Relaxed structures from a DFT study of these cases:
- the Cl-N pair (Cl on Cu's site and interstitial N) in Cu (Fm-3m); 108-site supercell
- Cl on Cu's site in Cu (Fm-3m); 108-site supercell
- interstitial N in Cu (Fm-3m); 108-site supercell

They can include metastable forms, forms that only their symmetry keeps from distorting, and reference structures, such as a clean host or a free molecule. Many lattices were held, and may come from another functional. Learned potentials proposed many of the starting structures, and made any amorphous part.

A supercell with Cl in place of Cu and interstitial N (1 Cl, 107 Cu and 1 N atoms), relaxed in r2SCAN:
109
Lattice="0 0 10.7158 10.7158 0 0 0 10.7158 0" pbc="T T T"
Cu 0.039 0 0.005
Cu 3.533 0 0.005
Cu 1.786 1.807 0
Cu 0.03 3.602 0.002
Cu 3.542 3.602 0.002
Cu 7.144 3.611 0.005
Cu 1.786 5.358 0.007
Cu 5.337 5.358 0
Cu 8.951 5.358 0
Cu 0.03 7.114 0.002
Cu 3.542 7.114 0.002
Cu 7.144 7.105 0.005
Cu 1.786 8.909 0
Cu 1.786 0 1.804
Cu 5.257 0 1.793
Cu 9.031 0 1.793
Cu 0.019 1.8 1.797
Cu 3.553 1.8 1.797
Cu 7.144 1.887 1.793
Cu 1.786 3.581 1.795
Cu 5.344 3.591 1.797
Cu 8.944 3.591 1.797
Cu 0.009 5.358 1.795
Cu 3.563 5.358 1.795
Cu 7.144 5.358 1.804
Cu 1.786 7.135 1.795
Cu 5.344 7.125 1.797
Cu 8.944 7.125 1.797
Cu 7.144 8.828 1.793
Cu 0.019 8.916 1.797
Cu 3.553 8.916 1.797
N 7.144 0 1.99
Cu 0.025 0 3.6
Cu 3.547 0 3.6
Cu 1.786 1.802 3.577
Cu 5.331 1.812 3.614
Cu 8.956 1.812 3.614
Cu 0.012 3.584 3.57
Cu 3.56 3.584 3.57
Cu 7.144 3.597 3.6
Cu 1.786 5.358 3.575
Cu 5.342 5.358 3.577
Cu 8.946 5.358 3.577
Cu 0.012 7.132 3.57
Cu 3.56 7.132 3.57
Cu 7.144 7.119 3.6
Cu 1.786 8.914 3.577
Cu 5.331 8.903 3.614
Cu 8.956 8.903 3.614
Cu 7.144 0 3.842
Cu 1.786 0 5.352
Cu 5.296 0 5.411
Cu 8.991 0 5.411
Cu 0.024 1.807 5.355
Cu 3.548 1.807 5.355
Cu 7.144 1.847 5.411
Cu 1.786 3.588 5.351
Cu 5.337 3.596 5.355
Cu 8.951 3.596 5.355
Cu 0.016 5.358 5.351
Cu 3.556 5.358 5.351
Cu 7.144 5.358 5.352
Cu 1.786 7.128 5.351
Cu 5.337 7.12 5.355
Cu 8.951 7.12 5.355
Cu 0.024 8.909 5.355
Cu 3.548 8.909 5.355
Cu 7.144 8.868 5.411
Cu 0.063 0 7.121
Cu 3.509 0 7.121
Cu 7.144 0 7.061
Cu 1.786 1.81 7.132
Cu 5.323 1.82 7.124
Cu 8.964 1.82 7.124
Cu 0.019 3.591 7.132
Cu 3.553 3.591 7.132
Cu 7.144 3.635 7.121
Cu 1.786 5.358 7.13
Cu 5.334 5.358 7.132
Cu 8.954 5.358 7.132
Cu 0.019 7.124 7.132
Cu 3.553 7.124 7.132
Cu 7.144 7.081 7.121
Cu 1.786 8.906 7.132
Cu 5.323 8.895 7.124
Cu 8.964 8.895 7.124
Cu 5.193 0 8.828
Cu 9.095 0 8.828
Cu 7.144 1.951 8.828
Cu 7.144 8.765 8.828
Cu 1.786 0 8.93
Cu 0.035 1.819 8.918
Cu 3.537 1.819 8.918
Cu 1.786 3.592 8.921
Cu 5.325 3.607 8.918
Cu 8.963 3.607 8.918
Cu 0.02 5.358 8.921
Cu 3.552 5.358 8.921
Cu 7.144 5.358 8.93
Cu 1.786 7.124 8.921
Cu 5.325 7.109 8.918
Cu 8.963 7.109 8.918
Cu 0.035 8.897 8.918
Cu 3.537 8.897 8.918
Cl 7.144 0 10.016
Cu 5.282 1.862 10.707
Cu 9.006 1.862 10.707
Cu 5.282 8.854 10.707
Cu 9.006 8.854 10.707

A supercell with Cl in place of Cu and interstitial N (1 Cl, 107 Cu and 1 N atoms), relaxed in r2SCAN:
109
Lattice="0 0 10.7158 10.7158 0 0 0 10.7158 0" pbc="T T T"
Cu 5.278 1.866 0.018
N 8.866 8.994 1.722
Cu 1.799 0.017 1.8
Cu 0.043 1.836 1.799
Cu 3.556 1.8 1.802
Cu 1.796 3.585 1.795
Cu 5.344 3.588 1.802
Cu 8.939 3.589 1.795
Cu 0.018 5.344 1.793
Cu 3.558 5.348 1.795
Cu 7.127 5.345 1.8
Cu 8.932 7.043 1.788
Cu 1.8 7.126 1.793
Cu 5.308 7.1 1.799
Cu 0.101 8.927 1.788
Cu 3.555 8.921 1.795
Cu 5.28 0.004 1.864
Cu 9.013 0.166 1.869
Cu 7.14 1.864 1.864
Cu 6.978 8.847 1.869
Cu 0.052 0.029 3.624
Cu 3.546 0.013 3.608
Cu 7.118 0.026 3.613
Cu 1.795 1.809 3.587
Cu 5.339 1.805 3.593
Cu 8.943 1.836 3.615
Cu 0.018 3.59 3.59
Cu 3.563 3.581 3.586
Cu 7.131 3.598 3.608
Cu 5.335 5.349 3.587
Cu 8.937 5.344 3.59
Cu 1.789 5.355 3.583
Cu 0.02 7.123 3.592
Cu 3.554 7.126 3.59
Cu 7.115 7.092 3.624
Cu 1.8 8.923 3.59
Cu 5.308 8.917 3.615
Cu 8.932 8.927 3.673
Cu 1.799 0.008 5.371
Cu 5.34 0.007 5.371
Cu 8.943 0.017 5.371
Cu 0.015 1.809 5.367
Cu 3.565 1.802 5.366
Cu 7.137 1.804 5.371
Cu 1.791 3.582 5.363
Cu 5.341 3.579 5.366
Cu 8.939 3.585 5.368
Cu 7.136 5.345 5.371
Cu 0.011 5.355 5.361
Cu 3.561 5.352 5.363
Cu 1.789 7.133 5.361
Cu 5.335 7.129 5.367
Cu 8.937 7.126 5.372
Cu 0.018 8.923 5.372
Cu 3.558 8.92 5.368
Cu 7.127 8.916 5.371
Cu 0.036 0.013 7.118
Cu 3.554 0.004 7.126
Cu 7.141 0.003 7.115
Cu 1.794 1.802 7.137
Cu 5.345 1.799 7.135
Cu 8.946 1.8 7.128
Cu 0.014 3.581 7.135
Cu 3.566 3.578 7.138
Cu 7.14 3.589 7.126
Cu 5.341 5.35 7.137
Cu 8.939 5.348 7.13
Cu 1.791 5.352 7.133
Cu 0.018 7.126 7.126
Cu 3.563 7.129 7.135
Cu 7.131 7.108 7.118
Cu 1.796 8.92 7.13
Cu 5.344 8.913 7.128
Cu 8.939 8.921 7.127
Cu 1.799 0.007 8.912
Cu 9.008 0.004 8.852
Cu 0.021 1.805 8.911
Cu 3.563 1.799 8.917
Cu 7.162 1.866 8.85
Cu 1.794 3.579 8.913
Cu 5.345 3.581 8.917
Cu 8.946 3.588 8.915
Cu 0.015 5.349 8.907
Cu 3.565 5.35 8.913
Cu 7.137 5.345 8.912
Cu 1.795 7.129 8.907
Cu 5.339 7.123 8.911
Cu 8.943 7.1 8.88
Cu 0.043 8.917 8.88
Cu 3.556 8.913 8.915
Cu 7.14 8.852 8.852
Cu 5.278 10.697 8.85
Cl 6.988 0.156 10.56
Cu 9.013 8.847 10.55
Cu 0.041 0.026 10.69
Cu 3.543 0.003 10.713
Cu 1.799 1.804 10.709
Cu 9.008 1.864 10.712
Cu 0.036 3.598 10.703
Cu 3.554 3.589 10.712
Cu 7.141 3.601 10.713
Cu 1.799 5.345 10.708
Cu 5.34 5.345 10.709
Cu 8.943 5.345 10.699
Cu 0.052 7.092 10.687
Cu 3.546 7.108 10.703
Cu 7.118 7.103 10.69
Cu 1.799 8.916 10.699
Cu 5.28 8.852 10.712

A supercell with Cl in place of Cu and interstitial N (1 Cl, 107 Cu and 1 N atoms), relaxed in r2SCAN:
109
Lattice="0 0 10.7158 10.7158 0 0 0 10.7158 0" pbc="T T T"
Cu 10.701 0 0.022
Cu 1.759 1.821 0.024
Cu 8.98 1.841 0.005
Cu 5.313 1.909 0.023
Cu 0.01 3.598 0.006
Cu 3.547 3.619 0.018
Cu 7.162 3.599 0.002
Cu 1.771 5.358 0.01
Cu 5.365 5.358 0.011
Cu 8.944 5.358 0.005
Cu 0.01 7.118 0.006
Cu 3.547 7.097 0.018
Cu 7.162 7.116 0.002
Cu 5.313 8.807 0.023
Cu 1.759 8.895 0.024
Cu 8.98 8.875 0.005
Cl 6.933 0 0.127
Cu 3.522 0 0.155
Cu 1.759 0 1.832
Cu 8.98 0 1.846
Cu 3.554 1.82 1.827
Cu 10.711 1.8 1.799
Cu 1.774 3.586 1.803
Cu 5.354 3.602 1.813
Cu 8.939 3.588 1.796
Cu 3.557 5.358 1.806
Cu 7.155 5.358 1.801
Cu 10.712 5.358 1.798
Cu 1.774 7.13 1.803
Cu 5.354 7.114 1.813
Cu 8.939 7.128 1.796
Cu 3.554 8.896 1.827
Cu 10.711 8.916 1.799
Cu 5.284 0 1.911
Cu 7.157 1.863 1.861
Cu 7.157 8.853 1.861
Cu 0.008 0 3.591
Cu 3.544 0 3.607
Cu 7.156 0 3.602
Cu 1.767 1.809 3.581
Cu 5.359 1.813 3.599
Cu 8.941 1.798 3.581
Cu 3.559 3.589 3.582
Cu 7.154 3.601 3.592
Cu 10.712 3.584 3.576
Cu 1.774 5.358 3.58
Cu 5.354 5.358 3.581
Cu 8.943 5.358 3.576
Cu 3.559 7.127 3.582
Cu 7.154 7.115 3.592
Cu 10.712 7.131 3.576
Cu 1.767 8.907 3.581
Cu 5.359 8.903 3.599
Cu 8.941 8.918 3.581
Cu 1.763 0 5.337
Cu 5.369 0 5.349
Cu 8.949 0 5.342
Cu 3.557 1.812 5.344
Cu 7.162 1.807 5.345
Cu 5.356 3.592 5.348
Cu 8.943 3.585 5.35
Cu 7.156 5.358 5.346
Cu 5.356 7.123 5.348
Cu 8.943 7.13 5.35
Cu 3.557 8.904 5.344
Cu 7.162 8.909 5.345
Cu 10.714 1.801 5.351
Cu 1.777 3.588 5.351
Cu 0.001 5.358 5.351
Cu 3.562 5.358 5.352
Cu 1.777 7.128 5.351
Cu 10.714 8.915 5.351
Cu 3.541 0 7.026
Cu 7.202 0 7.094
Cu 10.714 0 7.104
Cu 1.759 1.819 7.121
Cu 5.383 1.832 7.093
Cu 8.947 1.807 7.119
Cu 3.564 3.602 7.122
Cu 7.16 3.609 7.109
Cu 10.713 3.588 7.134
Cu 1.773 5.358 7.126
Cu 5.363 5.358 7.124
Cu 8.945 5.358 7.133
Cu 3.564 7.114 7.122
Cu 7.16 7.107 7.109
Cu 10.713 7.128 7.134
Cu 1.759 8.897 7.121
Cu 5.383 8.884 7.093
Cu 8.947 8.909 7.119
Cu 5.479 0 8.77
Cu 1.661 0 8.923
Cu 8.985 0 8.879
Cu 10.699 1.809 8.923
Cu 3.576 1.913 8.917
Cu 7.18 1.865 8.856
Cu 1.767 3.598 8.922
Cu 5.377 3.612 8.914
Cu 8.942 3.593 8.923
Cu 3.564 5.358 8.921
Cu 7.161 5.358 8.917
Cu 10.714 5.358 8.924
Cu 1.767 7.118 8.922
Cu 5.377 7.104 8.914
Cu 8.942 7.123 8.923
Cu 3.576 8.802 8.917
Cu 7.18 8.851 8.856
Cu 10.699 8.907 8.923
N 3.582 0 8.974
